Relaxed structures from a DFT study of a free-standing 1.24 nm thick (010) film of TiSi2 (Fddd); with a the shortest axis and c the longest, 18 atomic layers, both faces Si-terminated and cut 0.72 Å above the next Ti layer

They can include metastable forms, forms that only their symmetry keeps from distorting, and reference structures, such as a clean host or a free molecule. Many lattices were held, and may come from another functional.

A film (12 Si and 6 Ti atoms), relaxed in PBEsol:
18
Lattice="4.7813 0 0 2.3906 4.2622 0 0 0 26.7" pbc="T T F"
Si 5.031 3.997 7.709
Ti 3.522 2.08 8.288
Si 0.052 0.02 8.926
Si 5.915 2.179 9.437
Ti 2.347 0.046 10.318
Si 3.56 2.161 10.993
Si 4.751 0.037 11.6
Ti 5.941 2.174 12.272
Si 2.353 0.042 13.028
Si 3.545 2.176 13.659
Ti 4.745 0.048 14.414
Si 5.937 2.178 15.088
Si 2.359 0.046 15.695
Ti 3.532 2.195 16.365
Si 4.711 0.07 17.254
Si 1.232 2.174 17.763
Ti 4.707 4.237 18.399
Si 3.805 1.907 18.976

A film (12 Si and 6 Ti atoms), relaxed in PBEsol:
18
Lattice="4.7813 0 0 2.3906 4.2622 0 0 0 26.7" pbc="T T F"
Si 2.391 0 7.712
Ti 3.586 2.131 8.281
Si 0 0 8.926
Si 1.195 2.131 9.384
Ti 2.391 0 10.339
Si 3.586 2.131 10.986
Si 0 0 11.6
Ti 1.195 2.131 12.272
Si 2.391 0 13.038
Si 3.586 2.131 13.662
Ti 0 0 14.428
Si 1.195 2.131 15.1
Si 2.391 0 15.714
Ti 3.586 2.131 16.361
Si 0 0 17.316
Si 1.195 2.131 17.774
Ti 2.391 0 18.419
Si 3.586 2.131 18.988

A film (12 Si and 6 Ti atoms), relaxed in r2SCAN:
18
Lattice="4.7813 0 0 2.3906 4.2622 0 0 0 26.7" pbc="T T F"
Si 5.091 3.962 7.659
Ti 3.509 2.087 8.256
Si 0.036 0.032 8.925
Si 5.895 2.191 9.403
Ti 2.333 0.062 10.285
Si 3.555 2.173 10.996
Si 4.74 0.046 11.573
Ti 5.934 2.183 12.267
Si 2.345 0.049 13.03
Si 3.54 2.182 13.656
Ti 4.739 0.054 14.421
Si 5.933 2.182 15.115
Si 2.359 0.048 15.692
Ti 3.526 2.2 16.399
Si 4.698 0.069 17.286
Si 1.228 2.173 17.765
Ti 4.702 4.228 18.43
Si 3.884 1.848 19.027
